Relaxed structures: Zn0.375Mg0.625S0.75Se0.25/Zn0.8125Mg0.1875S0.625Se0.125Te0.25 on GaAs(001)

Each layer is strained to the substrate's lattice, and an alloy is one quasirandom cell.

Bulk Zn0.375Mg0.625S0.75Se0.25, strained in its (001) plane (10 Mg, 12 S, 4 Se and 6 Zn atoms), relaxed in r2SCAN+rVV10:
32
Lattice="7.9917 0 0 0 7.9917 0 0 0 11.1302" pbc="T T T"
Mg 4.046 4.018 0.748
Zn 4.079 7.964 0.679
Zn 7.909 7.968 0.785
Mg 7.988 4.046 0.872
Se 2.023 7.939 2.064
S 5.971 7.981 2.123
S 5.979 3.991 2.216
S 2.047 4.059 2.157
Zn 5.976 1.979 3.446
Zn 5.996 5.995 3.443
Mg 1.998 2.051 3.526
Zn 2.019 5.965 3.502
S 4.026 5.961 4.747
S 7.978 5.985 4.745
S 4.077 1.991 4.814
S 7.896 2.03 4.81
Mg 4.057 7.943 6.141
Mg 7.881 7.987 6.148
Mg 4.045 3.997 6.205
Mg 7.956 4.032 6.248
S 2.024 3.975 7.602
Se 1.986 7.989 7.569
S 5.975 4.064 7.695
S 5.96 7.941 7.655
Mg 5.936 1.994 9.034
Mg 2.057 5.941 9.047
Zn 5.917 6.021 9.012
Mg 2.06 2.022 9.087
Se 7.909 6.031 10.437
S 4.021 1.957 10.535
Se 7.975 1.983 10.535
S 4.067 6.032 10.454

Bulk Zn0.8125Mg0.1875S0.625Se0.125Te0.25, strained in its (001) plane (3 Mg, 10 S, 2 Se, 4 Te and 13 Zn atoms), relaxed in r2SCAN+rVV10:
32
Lattice="7.9917 0 0 0 7.9917 0 0 0 11.2243" pbc="T T T"
Zn 7.865 4.148 0.668
Mg 4.224 4.109 0.756
Zn 7.98 7.84 0.789
Zn 3.972 7.917 0.842
S 1.946 7.904 2.149
S 6.017 7.975 2.101
Te 1.941 4.03 2.2
S 6.125 3.989 2.211
Zn 6.149 1.956 3.416
Zn 1.809 1.803 3.534
Mg 6.023 6.011 3.579
Zn 1.974 6.134 3.707
Te 4.015 1.958 4.908
S 3.974 6.059 4.931
S 7.948 1.967 4.958
S 0.026 6.009 4.995
Zn 0.009 4.011 6.274
Zn 7.939 7.975 6.254
Zn 4.074 7.85 6.397
Mg 3.985 4.196 6.472
S 6.051 7.911 7.638
S 1.88 4.078 7.711
S 6.105 4.058 7.694
Se 1.959 7.933 7.661
Zn 6.025 1.96 8.806
Zn 1.959 2.065 8.882
Zn 6.09 6.025 9.055
Zn 1.863 5.964 9.153
Te 4.013 1.939 10.415
Se 4.011 6.067 10.417
Te 7.963 1.968 10.501
S 7.936 6.021 10.516

A superlattice of the two layers (18 Mg, 35 S, 7 Se, 6 Te and 30 Zn atoms), relaxed in r2SCAN:
96
Lattice="7.9917 0 0 0 7.9917 0 0 0 33.5461" pbc="T T T"
Mg 0.012 3.965 0.653
Zn 7.908 7.974 0.71
Zn 4.09 7.886 0.81
Mg 3.986 4.174 0.854
S 6.046 3.999 2.146
Se 1.976 7.944 2.089
S 1.946 4.048 2.153
S 6.029 7.966 2.152
Zn 6.013 2.004 3.434
Mg 1.988 2.048 3.538
Zn 1.958 5.957 3.514
Zn 6.036 5.966 3.457
S 4.019 5.964 4.721
S 4.092 2.018 4.796
S 7.903 2.015 4.849
S 7.969 5.966 4.813
Mg 4.087 7.963 6.124
Mg 4.032 4.018 6.212
Mg 7.902 7.973 6.201
Mg 7.959 4.006 6.289
Se 2.028 0.01 7.597
S 2.031 3.991 7.633
S 5.961 4.051 7.714
S 5.962 7.931 7.685
Mg 2.071 2.041 9.117
Mg 5.927 1.984 9.062
Mg 2.073 5.956 9.09
Zn 5.921 6.004 9.052
S 4.072 6.016 10.508
Se 7.918 5.997 10.482
S 4.02 1.977 10.583
Se 7.975 2.004 10.566
Zn 4.073 7.967 11.846
Zn 7.919 7.965 11.918
Mg 4.037 4.019 11.969
Mg 7.96 4.032 12.103
Se 2.015 7.927 13.224
S 5.979 7.984 13.252
S 2.037 4.056 13.395
S 5.956 4.002 13.482
Zn 5.982 1.91 14.646
Mg 1.996 2.008 14.715
Zn 2.02 5.986 14.722
Zn 5.97 6.079 14.651
S 7.957 6.037 15.949
S 4.07 1.879 15.998
S 7.901 1.958 15.999
S 4.025 6.098 15.995
Mg 4.216 3.981 17.211
Zn 7.862 4.019 17.19
Zn 7.972 7.972 17.332
Zn 4.004 0.005 17.425
S 6.034 0.023 18.679
Te 1.954 4.013 18.714
S 6.097 3.966 18.716
S 1.95 7.964 18.696
Zn 6.148 1.981 19.996
Zn 1.82 1.834 20.122
Mg 6.021 6.003 20.099
Zn 1.972 6.14 20.219
Te 4.02 1.972 21.504
S 7.951 1.979 21.539
S 0.025 6.005 21.534
S 3.972 6.063 21.474
Zn 7.942 7.967 22.824
Zn 0.006 4.022 22.859
Zn 4.074 7.846 22.971
Mg 3.978 4.219 23.05
S 6.053 7.907 24.229
S 1.881 4.083 24.307
S 6.097 4.065 24.286
Se 1.958 7.93 24.254
Zn 6.026 1.961 25.41
Zn 1.962 2.068 25.49
Zn 6.089 6.024 25.668
Zn 1.863 5.964 25.767
Te 4.015 1.946 27.034
Se 4.01 6.053 27.041
Te 7.965 1.973 27.123
S 7.938 6.013 27.14
Zn 7.87 4.147 28.543
Mg 4.218 4.107 28.629
Zn 0 7.836 28.64
Zn 3.971 7.912 28.68
S 6.012 7.959 29.946
S 1.96 7.889 30.014
Te 1.939 4.037 30.108
S 6.12 3.996 30.096
Zn 6.152 1.929 31.273
Zn 1.824 1.778 31.413
Mg 6.013 6.036 31.476
Zn 1.979 6.152 31.632
S 7.944 1.874 32.819
Te 4.028 1.952 32.799
S 0.007 6.066 32.909
S 3.986 6.074 32.885
